Relaxed structures: F-43m YNiSb(100) on F-43m SiC(100)

2 cells of YNiSb(100) on 4 of SiC(100), with [001] along [01-1]; the film is strained by −2.5% and −2.5% in the plane and +1.4% along its normal. The learned potential PET-MAD placed the film on the substrate, for up to three pairs of terminations. DFT then relaxed up to 6 Å on each side of the interface, with the rest of the substrate held and the rest of the film rigid, and the same atoms of each slab alone.

The interface (36 C, 14 Ni, 14 Sb, 36 Si and 14 Y atoms), relaxed in r2SCAN+rVV10:
114
Lattice="0 6.1523 0 -6.1523 0 0 0 0 56" pbc="T T F"
C -4.616 0.035 7.081
C -1.54 3.111 7.081
Si -5.89 0.003 8.239
Si -3.343 0.005 8.238
Si -2.813 3.08 8.239
Si -0.267 3.081 8.238
C -3.073 1.54 9.289
C -0.004 1.541 9.289
C -6.149 4.617 9.289
C -3.08 4.617 9.289
Si -1.538 1.529 10.389
Si -4.614 1.551 10.387
Si -4.614 4.606 10.389
Si -1.538 4.627 10.387
C -4.616 0.002 11.462
C -1.538 0.002 11.467
C -4.614 3.078 11.467
C -1.54 3.078 11.462
Si -3.078 0 12.558
Si 0 0 12.559
Si -3.076 3.077 12.559
Si -0.002 3.076 12.558
C -3.076 1.538 13.637
C 0 1.538 13.637
C -3.076 4.614 13.637
C 0 4.614 13.637
Si -4.614 1.538 14.725
Si -1.538 1.538 14.725
Si -4.614 4.614 14.725
Si -1.538 4.614 14.725
C -4.614 0 15.812
C -1.538 0 15.812
C -4.614 3.076 15.812
C -1.538 3.076 15.812
Si -3.076 0 16.9
Si 0 0 16.9
Si -3.076 3.076 16.9
Si 0 3.076 16.9
C -3.076 1.538 17.987
C 0 1.538 17.987
C -3.076 4.614 17.987
C 0 4.614 17.987
Si -4.614 1.538 19.075
Si -1.538 1.538 19.075
Si -4.614 4.614 19.075
Si -1.538 4.614 19.075
C -4.614 0 20.163
C -1.538 0 20.163
C -4.614 3.076 20.163
C -1.538 3.076 20.163
Si -6.149 3.077 21.249
Si -3.08 3.077 21.25
Si -6.149 6.149 21.25
Si -3.079 6.149 21.25
C -6.148 1.538 22.331
C -3.087 1.538 22.332
C -6.147 4.612 22.343
C -3.081 4.612 22.345
Si -4.622 1.532 23.428
Si -1.538 1.535 23.397
Si -4.614 4.608 23.445
Si -1.538 4.614 23.422
C -1.55 0.017 24.482
C -4.612 3.062 24.535
C -1.537 3.058 24.495
C -4.635 6.151 24.534
Si -3.087 0.013 25.595
Si -0.019 0.043 25.643
Si -6.146 2.994 25.622
Si -3.066 3.025 25.622
Ni -1.157 4.568 26.632
C -3.14 4.625 26.742
C -0.095 1.542 26.772
Y -2.024 1.228 28.245
Y -5.037 4.375 28.298
Sb -5.082 1.203 28.675
Sb -1.941 4.22 28.904
Ni -3.692 2.854 30.157
Ni -0.586 5.961 30.178
Sb -2.184 1.342 31.714
Sb -5.258 4.426 31.726
Y -5.27 1.363 31.817
Y -2.201 4.436 31.87
Ni -0.655 2.893 33.382
Ni -3.731 5.969 33.382
Sb -5.269 1.355 34.983
Y -2.193 1.355 34.983
Y -5.269 4.431 34.983
Sb -2.193 4.431 34.983
Ni -3.731 2.893 36.583
Ni -0.655 5.969 36.583
Y -5.269 1.355 38.183
Sb -2.193 1.355 38.183
Sb -5.269 4.431 38.183
Y -2.193 4.431 38.183
Ni -0.655 2.893 39.784
Ni -3.731 5.969 39.784
Sb -5.269 1.355 41.384
Y -2.193 1.355 41.384
Y -5.269 4.431 41.384
Sb -2.193 4.431 41.384
Ni -3.731 2.893 42.984
Ni -0.655 5.969 42.984
Y -5.274 1.352 44.566
Sb -2.2 1.361 44.568
Sb -5.266 4.426 44.568
Y -2.19 4.436 44.566
Ni -0.655 2.892 46.149
Ni -3.732 5.97 46.148
Sb -5.283 1.346 47.773
Y -2.252 1.413 47.752
Y -5.217 4.376 47.75
Sb -2.188 4.441 47.769
Ni -0.656 5.966 49.021

The strained slab of F-43m YNiSb(100) alone (14 Ni, 14 Sb and 14 Y atoms), relaxed in r2SCAN+rVV10:
42
Lattice="0 6.1523 0 -6.1523 0 0 0 0 35.84" pbc="T T F"
Ni -0.647 2.888 7.108
Y -2.249 1.286 8.339
Sb -5.27 1.362 8.323
Sb -2.174 4.418 8.324
Y -5.194 4.494 8.34
Ni -3.723 2.889 9.954
Ni -0.646 5.965 9.954
Sb -2.192 1.343 11.522
Y -5.268 1.358 11.53
Sb -5.253 4.434 11.522
Y -2.177 4.42 11.53
Ni -0.647 2.888 13.118
Ni -3.723 5.965 13.118
Sb -5.261 1.35 14.718
Y -2.185 1.35 14.718
Y -5.261 4.426 14.718
Sb -2.185 4.426 14.718
Ni -3.723 2.888 16.318
Ni -0.647 5.965 16.318
Y -5.261 1.35 17.918
Sb -2.185 1.35 17.918
Sb -5.261 4.426 17.918
Y -2.185 4.426 17.918
Ni -0.647 2.888 19.518
Ni -3.723 5.965 19.518
Sb -5.261 1.35 21.119
Y -2.185 1.35 21.119
Y -5.261 4.426 21.119
Sb -2.185 4.426 21.119
Ni -3.723 2.888 22.719
Ni -0.647 5.965 22.719
Y -5.267 1.347 24.301
Sb -2.192 1.357 24.303
Sb -5.258 4.422 24.303
Y -2.183 4.432 24.301
Ni -0.648 2.888 25.884
Ni -3.724 5.966 25.883
Sb -5.276 1.341 27.508
Y -2.245 1.409 27.486
Y -5.209 4.372 27.485
Sb -2.181 4.437 27.504
Ni -0.648 5.961 28.756

The interface (36 C, 14 Ni, 14 Sb, 36 Si and 14 Y atoms), relaxed in r2SCAN+rVV10:
114
Lattice="0 6.1523 0 -6.1523 0 0 0 0 56" pbc="T T F"
Si -4.624 1.548 6.849
Si -1.548 4.625 6.849
C -4.614 0.67 8.489
C -4.614 2.413 8.492
C -1.538 3.746 8.489
C -1.538 5.489 8.492
Si -3.078 0.002 9.43
Si 0 0.004 9.429
Si -3.076 3.081 9.429
Si -0.002 3.078 9.43
C -2.994 1.541 10.534
C -0.082 1.541 10.535
C -6.071 4.617 10.534
C -3.158 4.617 10.535
Si -4.615 1.541 11.596
Si -1.539 4.617 11.596
Si -1.538 1.54 11.666
Si -4.615 4.616 11.666
C -4.615 0.017 12.716
C -4.615 3.063 12.716
C -1.538 3.093 12.716
C -1.538 6.139 12.716
Si -3.076 0 13.802
Si 0 0 13.802
Si -3.076 3.076 13.802
Si 0 3.076 13.802
C -3.076 1.538 14.889
C 0 1.538 14.889
C -3.076 4.614 14.889
C 0 4.614 14.889
Si -4.614 1.538 15.977
Si -1.538 1.538 15.977
Si -4.614 4.614 15.977
Si -1.538 4.614 15.977
C -4.614 0 17.064
C -1.538 0 17.064
C -4.614 3.076 17.064
C -1.538 3.076 17.064
Si -3.076 0 18.152
Si 0 0 18.152
Si -3.076 3.076 18.152
Si 0 3.076 18.152
C -3.076 1.538 19.24
C 0 1.538 19.24
C -3.076 4.614 19.24
C 0 4.614 19.24
Si -4.614 1.538 20.327
Si -1.538 1.538 20.327
Si -4.614 4.614 20.327
Si -1.538 4.614 20.327
C -4.614 3.078 21.412
C -1.54 3.078 21.417
C -4.613 6.151 21.412
C -1.535 6.15 21.417
Si -6.151 3.079 22.501
Si -3.081 3.083 22.506
Si -6.147 6.144 22.506
Si -3.077 6.148 22.501
C -6.151 1.538 23.581
C -3.077 1.537 23.581
C -6.142 4.606 23.601
C -3.085 4.621 23.601
Si -4.614 1.537 24.66
Si -1.538 1.537 24.674
Si -4.614 4.613 24.726
Si -1.537 4.613 24.684
C -1.479 0.01 25.739
C -1.596 3.064 25.739
C -4.541 3.081 25.788
C -4.687 6.145 25.788
Si -3.05 0.039 26.537
Si -0.026 3.032 26.537
Ni -4.613 1.536 27.259
Y -2.85 3.284 27.834
Y -0.225 5.94 27.833
Sb -3.263 0.172 29.037
Sb -5.964 2.899 29.037
Ni -1.536 1.535 30.256
Ni -4.612 4.611 30.293
Sb -3.065 3.082 31.828
Sb -0.008 6.139 31.828
Y -0.001 3.072 32.02
Y -3.071 6.149 32.02
Ni -4.612 1.534 33.535
Ni -1.536 4.611 33.535
Sb -6.151 3.073 35.135
Y -3.074 3.073 35.135
Y -6.151 6.149 35.135
Sb -3.074 6.149 35.135
Ni -1.536 1.534 36.736
Ni -4.612 4.611 36.736
Y -6.151 3.073 38.336
Sb -3.074 3.073 38.336
Sb -6.151 6.149 38.336
Y -3.074 6.149 38.336
Ni -4.612 1.534 39.936
Ni -1.536 4.611 39.936
Sb -6.151 3.073 41.536
Y -3.074 3.073 41.536
Y -6.151 6.149 41.536
Sb -3.074 6.149 41.536
Ni -1.536 1.534 43.137
Ni -4.612 4.611 43.137
Sb -0.005 0.003 44.72
Y -6.148 3.078 44.718
Sb -3.071 3.068 44.72
Y -3.08 6.146 44.718
Ni -4.613 1.534 46.302
Ni -1.537 4.612 46.301
Y -0.058 0.055 47.904
Y -3.022 3.018 47.903
Sb -6.146 3.083 47.922
Sb -3.089 6.14 47.925
Ni -4.613 4.607 49.174
